Relaxed surfaces of Hf4ZrN5 (I4/m)

Miller indices refer to the conventional cell with roughly a = 7.2 Å, c = 4.6 Å. A slab's termination, or an adsorbate's site, needn't be the most stable one. Unless it was free, the lattice is the bulk crystal's, which may come from another functional.

A (001) slab with Cl added as an adsorbate (1 Cl, 16 Hf, 20 N and 4 Zr atoms), relaxed in r2SCAN with the first 20 atoms held:
41
Lattice="7.1798 0 0 0 7.1798 0 0 0 21.7993" pbc="T T F"
N 0 0 6.176
N 2.865 1.4 6.226
N 5.78 2.865 6.226
N 1.4 4.314 6.226
N 4.314 5.78 6.226
Zr 3.59 3.59 6.32
Hf 5.029 0.718 6.361
Hf 0.718 2.151 6.361
Hf 6.462 5.029 6.361
Hf 2.151 6.462 6.361
N 3.59 3.59 8.438
N 4.977 0.719 8.459
N 0.719 2.203 8.459
N 6.461 4.977 8.459
N 2.203 6.461 8.459
Zr 0 0 8.57
Hf 2.852 1.449 8.565
Hf 5.731 2.852 8.565
Hf 1.449 4.328 8.565
Hf 4.328 5.731 8.565
Hf 5.029 0.713 10.73
Hf 0.735 2.141 10.733
Zr 3.594 3.608 10.719
Hf 6.427 5.049 10.727
Hf 2.166 6.437 10.734
N 2.879 1.395 10.847
N 5.782 2.867 10.85
N 1.381 4.319 10.846
N 4.313 5.788 10.882
N 0.005 7.172 10.871
Hf 2.863 1.434 12.935
Hf 5.749 2.868 12.937
Hf 1.438 4.307 12.934
Zr 0.002 0.011 12.978
N 4.992 0.748 13.011
N 6.465 4.991 13.007
N 2.179 6.449 13.023
N 0.725 2.194 13.085
N 3.594 3.579 13.064
Hf 4.311 5.747 13.158
Cl 4.403 5.81 15.598

A (001) slab with Cl added as an adsorbate (1 Cl, 16 Hf, 20 N and 4 Zr atoms), relaxed in r2SCAN with the first 20 atoms held:
41
Lattice="7.1798 0 0 0 7.1798 0 0 0 21.7993" pbc="T T F"
N 0 0 6.176
N 2.865 1.4 6.226
N 5.78 2.865 6.226
N 1.4 4.314 6.226
N 4.314 5.78 6.226
Zr 3.59 3.59 6.32
Hf 5.029 0.718 6.361
Hf 0.718 2.151 6.361
Hf 6.462 5.029 6.361
Hf 2.151 6.462 6.361
N 3.59 3.59 8.438
N 4.977 0.719 8.459
N 0.719 2.203 8.459
N 6.461 4.977 8.459
N 2.203 6.461 8.459
Zr 0 0 8.57
Hf 2.852 1.449 8.565
Hf 5.731 2.852 8.565
Hf 1.449 4.328 8.565
Hf 4.328 5.731 8.565
Hf 5.056 0.726 10.724
Hf 0.726 2.124 10.724
Zr 3.59 3.59 10.731
Hf 6.454 5.056 10.724
Hf 2.124 6.454 10.724
N 2.872 1.384 10.849
N 5.796 2.872 10.849
N 1.384 4.308 10.849
N 4.308 5.796 10.849
N 0 0 10.91
Hf 2.869 1.441 12.936
Hf 5.739 2.87 12.936
Hf 1.441 4.311 12.936
Hf 4.31 5.739 12.936
N 4.983 0.724 13.014
N 0.724 2.197 13.014
N 6.456 4.983 13.015
N 2.197 6.455 13.015
N 3.59 3.59 13.139
Zr 0 0 13.19
Cl 0.001 0.004 15.653

A (310) slab (16 Hf, 20 N and 4 Zr atoms), relaxed in r2SCAN:
40
Lattice="4.5328 0 0 2.2664 11.3523 0 0 0 21.9009" pbc="T T F"
N 0 0.002 7.461
N 2.267 2.238 7.534
N 4.533 4.54 7.508
N 2.267 6.856 7.514
N 4.533 9.085 7.546
Hf 4.533 6.804 7.627
Hf 2.267 0.01 7.664
Hf 4.533 2.263 7.662
Zr 2.267 4.55 7.651
Hf 2.267 9.093 7.673
N 4.533 6.838 9.687
N 4.533 11.335 9.749
N 4.533 2.34 9.762
N 2.266 4.504 9.804
Hf 4.533 4.572 9.848
N 2.266 9.043 9.756
Zr 4.533 0.012 9.855
Hf 2.266 2.251 9.877
Hf 2.266 6.788 9.876
Hf 4.533 9.083 9.897
Hf 2.266 0.023 12.025
Hf 2.267 4.56 12.024
Zr 4.533 6.799 12.045
Hf 2.266 9.08 12.004
Hf 4.533 2.24 12.053
N 2.267 2.307 12.097
N 4.533 4.472 12.139
N 4.533 9.12 12.145
N 2.266 6.828 12.152
N 2.267 11.326 12.214
Hf 4.533 4.549 14.239
Hf 2.266 6.802 14.237
Hf 4.533 9.071 14.228
Hf 4.533 0.007 14.274
Zr 2.266 2.261 14.25
N 4.533 2.271 14.393
N 2.266 4.574 14.367
N 4.533 6.809 14.439
N 2.266 9.078 14.355
N 4.532 11.307 14.387

A (310) slab with H added as an adsorbate (1 H, 32 Hf, 40 N and 8 Zr atoms), relaxed in r2SCAN with the first 40 atoms held:
81
Lattice="9.0657 0 0 2.2664 11.3523 0 0 0 21.9009" pbc="T T F"
N 0 0.002 6.211
N 4.533 0.002 6.211
N 2.267 2.238 6.284
N 6.8 2.238 6.284
N 4.533 4.54 6.258
N 9.066 4.54 6.258
N 2.267 6.856 6.264
N 6.8 6.856 6.264
N 4.533 9.085 6.296
N 9.066 9.085 6.296
Hf 2.267 0.01 6.414
Hf 6.8 0.01 6.414
Hf 4.533 2.263 6.412
Hf 9.066 2.263 6.412
Zr 2.267 4.55 6.401
Zr 6.799 4.55 6.401
Hf 4.533 6.804 6.377
Hf 9.066 6.804 6.377
Hf 2.267 9.093 6.423
Hf 6.799 9.093 6.423
N 4.533 6.838 8.437
N 9.066 6.838 8.437
N 4.533 2.34 8.512
N 9.066 2.34 8.512
N 2.266 9.043 8.506
N 6.799 9.043 8.506
N 4.533 11.335 8.499
N 9.066 11.335 8.499
Zr 4.533 0.012 8.605
Zr 9.066 0.012 8.605
Hf 2.266 2.251 8.627
Hf 6.799 2.251 8.627
N 2.266 4.504 8.554
N 6.799 4.504 8.554
Hf 4.533 4.572 8.598
Hf 9.066 4.572 8.598
Hf 2.266 6.788 8.626
Hf 6.799 6.788 8.626
Hf 4.533 9.083 8.647
Hf 9.066 9.083 8.647
Hf 2.298 0.022 10.781
Hf 6.768 0.02 10.781
Hf 4.532 2.206 10.797
Hf 9.066 2.237 10.793
Hf 2.27 4.566 10.77
Hf 6.795 4.564 10.765
Zr 4.536 6.797 10.79
Zr 9.063 6.794 10.794
Hf 2.267 9.093 10.752
Hf 6.8 9.129 10.765
N 2.269 2.305 10.855
N 6.796 2.303 10.858
N 4.534 4.456 10.883
N 9.065 4.465 10.878
N 2.267 6.842 10.888
N 6.799 6.851 10.891
N 4.534 9.12 10.896
N 9.065 9.118 10.895
N 2.266 11.332 10.955
N 6.799 11.337 10.961
Hf 9.066 0.008 13.012
Zr 2.261 2.27 13
Zr 6.806 2.269 13
Hf 4.534 4.559 12.972
Hf 9.066 4.554 12.976
Hf 2.266 6.804 12.976
Hf 6.799 6.805 12.975
Hf 4.533 9.071 12.975
Hf 9.065 9.072 12.976
N 4.533 2.283 13.1
N 9.065 2.269 13.15
N 2.269 4.577 13.119
N 6.796 4.574 13.115
N 2.267 9.085 13.111
N 6.8 9.072 13.076
N 4.527 11.316 13.092
N 9.072 11.313 13.091
N 4.535 6.818 13.187
N 9.064 6.815 13.19
Hf 4.532 0.009 13.251
H 4.534 0.009 15.163

A (310) slab with H added as an adsorbate (1 H, 32 Hf, 40 N and 8 Zr atoms), relaxed in r2SCAN with the first 40 atoms held:
81
Lattice="9.0657 0 0 2.2664 11.3523 0 0 0 21.9009" pbc="T T F"
N 0 0.002 6.211
N 4.533 0.002 6.211
N 2.267 2.238 6.284
N 6.8 2.238 6.284
N 4.533 4.54 6.258
N 9.066 4.54 6.258
N 2.267 6.856 6.264
N 6.8 6.856 6.264
N 4.533 9.085 6.296
N 9.066 9.085 6.296
Hf 2.267 0.01 6.414
Hf 6.8 0.01 6.414
Hf 4.533 2.263 6.412
Hf 9.066 2.263 6.412
Zr 2.267 4.55 6.401
Zr 6.799 4.55 6.401
Hf 4.533 6.804 6.377
Hf 9.066 6.804 6.377
Hf 2.267 9.093 6.423
Hf 6.799 9.093 6.423
N 4.533 6.838 8.437
N 9.066 6.838 8.437
N 4.533 2.34 8.512
N 9.066 2.34 8.512
N 2.266 9.043 8.506
N 6.799 9.043 8.506
N 4.533 11.335 8.499
N 9.066 11.335 8.499
Zr 4.533 0.012 8.605
Zr 9.066 0.012 8.605
Hf 2.266 2.251 8.627
Hf 6.799 2.251 8.627
N 2.266 4.504 8.554
N 6.799 4.504 8.554
Hf 4.533 4.572 8.598
Hf 9.066 4.572 8.598
Hf 2.266 6.788 8.626
Hf 6.799 6.788 8.626
Hf 4.533 9.083 8.647
Hf 9.066 9.083 8.647
Hf 2.266 0.044 10.769
Hf 6.799 0.032 10.774
Hf 4.51 2.243 10.792
Hf 9.087 2.244 10.793
Hf 2.266 4.53 10.769
Hf 6.8 4.552 10.767
Zr 4.53 6.801 10.797
Zr 9.067 6.799 10.796
Hf 2.269 9.08 10.752
Hf 6.798 9.079 10.754
N 2.266 2.298 10.873
N 6.799 2.305 10.852
N 4.529 4.471 10.896
N 9.07 4.471 10.895
N 2.265 6.815 10.894
N 6.799 6.825 10.89
N 4.533 9.134 10.885
N 9.066 9.127 10.884
N 2.27 11.333 10.964
N 6.795 11.332 10.961
Hf 4.537 0.004 13.023
Hf 9.061 0.004 13.025
Zr 6.8 2.266 12.989
Hf 4.537 4.553 12.99
Hf 9.064 4.552 12.99
Hf 2.266 6.807 12.977
Hf 6.798 6.804 12.979
Hf 4.532 9.063 12.962
Hf 9.065 9.067 12.966
N 4.533 2.267 13.096
N 9.066 2.268 13.096
N 2.267 4.58 13.078
N 6.8 4.572 13.12
N 2.268 9.084 13.11
N 6.797 9.08 13.112
N 4.533 11.311 13.096
N 9.065 11.31 13.138
Zr 2.267 2.268 13.231
N 4.531 6.806 13.196
N 9.067 6.809 13.194
H 2.266 2.286 15.177

A (310) slab with Cl added as an adsorbate (1 Cl, 32 Hf, 40 N and 8 Zr atoms), relaxed in r2SCAN with the first 40 atoms held:
81
Lattice="9.0657 0 0 2.2664 11.3523 0 0 0 21.9009" pbc="T T F"
N 0 0.002 6.211
N 4.533 0.002 6.211
N 2.267 2.238 6.284
N 6.8 2.238 6.284
N 4.533 4.54 6.258
N 9.066 4.54 6.258
N 2.267 6.856 6.264
N 6.8 6.856 6.264
N 4.533 9.085 6.296
N 9.066 9.085 6.296
Hf 2.267 0.01 6.414
Hf 6.8 0.01 6.414
Hf 4.533 2.263 6.412
Hf 9.066 2.263 6.412
Zr 2.267 4.55 6.401
Zr 6.799 4.55 6.401
Hf 4.533 6.804 6.377
Hf 9.066 6.804 6.377
Hf 2.267 9.093 6.423
Hf 6.799 9.093 6.423
N 4.533 6.838 8.437
N 9.066 6.838 8.437
N 4.533 2.34 8.512
N 9.066 2.34 8.512
N 2.266 9.043 8.506
N 6.799 9.043 8.506
N 4.533 11.335 8.499
N 9.066 11.335 8.499
Zr 4.533 0.012 8.605
Zr 9.066 0.012 8.605
Hf 2.266 2.251 8.627
Hf 6.799 2.251 8.627
N 2.266 4.504 8.554
N 6.799 4.504 8.554
Hf 4.533 4.572 8.598
Hf 9.066 4.572 8.598
Hf 2.266 6.788 8.626
Hf 6.799 6.788 8.626
Hf 4.533 9.083 8.647
Hf 9.066 9.083 8.647
Hf 2.244 0.02 10.775
Hf 6.822 0.022 10.775
Hf 4.533 2.238 10.792
Hf 9.065 2.213 10.791
Hf 2.264 4.565 10.765
Hf 6.801 4.567 10.769
Zr 4.531 6.793 10.796
Zr 9.068 6.797 10.79
Hf 2.268 9.121 10.76
Hf 6.799 9.092 10.751
N 2.263 2.303 10.858
N 6.802 2.305 10.856
N 4.533 4.464 10.878
N 9.066 4.457 10.885
N 2.266 6.85 10.892
N 6.8 6.841 10.888
N 4.532 9.117 10.894
N 9.067 9.119 10.895
N 2.266 11.338 10.993
N 6.799 11.332 10.956
Hf 4.534 0.007 13.014
Zr 2.272 2.268 12.999
Zr 6.794 2.269 12.998
Hf 4.534 4.555 12.976
Hf 9.066 4.559 12.974
Hf 2.267 6.805 12.976
Hf 6.798 6.804 12.976
Hf 4.531 9.072 12.974
Hf 9.067 9.072 12.973
N 4.532 2.269 13.148
N 9.065 2.286 13.081
N 2.263 4.574 13.114
N 6.802 4.577 13.118
N 2.267 9.068 13.063
N 6.8 9.085 13.109
N 4.545 11.314 13.078
N 9.054 11.317 13.079
Hf 9.065 0.008 13.231
N 4.532 6.814 13.191
N 9.067 6.817 13.185
Cl 0 0.005 15.689

A (310) slab with Cl added as an adsorbate (1 Cl, 32 Hf, 40 N and 8 Zr atoms), relaxed in r2SCAN with the first 40 atoms held:
81
Lattice="9.0657 0 0 2.2664 11.3523 0 0 0 21.9009" pbc="T T F"
N 0 0.002 6.211
N 4.533 0.002 6.211
N 2.267 2.238 6.284
N 6.8 2.238 6.284
N 4.533 4.54 6.258
N 9.066 4.54 6.258
N 2.267 6.856 6.264
N 6.8 6.856 6.264
N 4.533 9.085 6.296
N 9.066 9.085 6.296
Hf 2.267 0.01 6.414
Hf 6.8 0.01 6.414
Hf 4.533 2.263 6.412
Hf 9.066 2.263 6.412
Zr 2.267 4.55 6.401
Zr 6.799 4.55 6.401
Hf 4.533 6.804 6.377
Hf 9.066 6.804 6.377
Hf 2.267 9.093 6.423
Hf 6.799 9.093 6.423
N 4.533 6.838 8.437
N 9.066 6.838 8.437
N 4.533 2.34 8.512
N 9.066 2.34 8.512
N 2.266 9.043 8.506
N 6.799 9.043 8.506
N 4.533 11.335 8.499
N 9.066 11.335 8.499
Zr 4.533 0.012 8.605
Zr 9.066 0.012 8.605
Hf 2.266 2.251 8.627
Hf 6.799 2.251 8.627
N 2.266 4.504 8.554
N 6.799 4.504 8.554
Hf 4.533 4.572 8.598
Hf 9.066 4.572 8.598
Hf 2.266 6.788 8.626
Hf 6.799 6.788 8.626
Hf 4.533 9.083 8.647
Hf 9.066 9.083 8.647
Hf 2.266 0.03 10.774
Hf 6.799 0.037 10.764
Hf 4.547 2.243 10.782
Hf 9.05 2.242 10.782
Hf 6.799 4.537 10.762
Hf 2.267 4.554 10.766
Zr 4.534 6.804 10.799
Zr 9.064 6.804 10.799
Hf 2.266 9.075 10.755
Hf 6.801 9.077 10.753
N 2.266 2.305 10.86
N 6.799 2.295 10.91
N 4.537 4.472 10.898
N 9.062 4.472 10.898
N 2.267 6.822 10.886
N 6.799 6.811 10.892
N 4.533 9.129 10.881
N 9.066 9.135 10.883
N 2.262 11.332 10.962
N 6.803 11.333 10.964
Hf 0.001 0.003 13.021
Hf 4.532 0.003 13.022
Zr 2.267 2.266 12.992
Hf 4.533 4.553 12.988
Hf 9.067 4.554 12.988
Hf 2.266 6.804 12.978
Hf 6.798 6.808 12.978
Hf 4.532 9.065 12.965
Hf 9.066 9.057 12.962
N 4.528 2.267 13.079
N 9.07 2.266 13.079
N 2.267 4.57 13.117
N 6.799 4.581 13.062
N 2.265 9.08 13.113
N 6.801 9.083 13.11
N 4.533 11.311 13.133
N 9.066 11.31 13.077
Zr 6.8 2.269 13.209
N 4.535 6.808 13.196
N 9.065 6.805 13.197
Cl 6.801 2.286 15.707
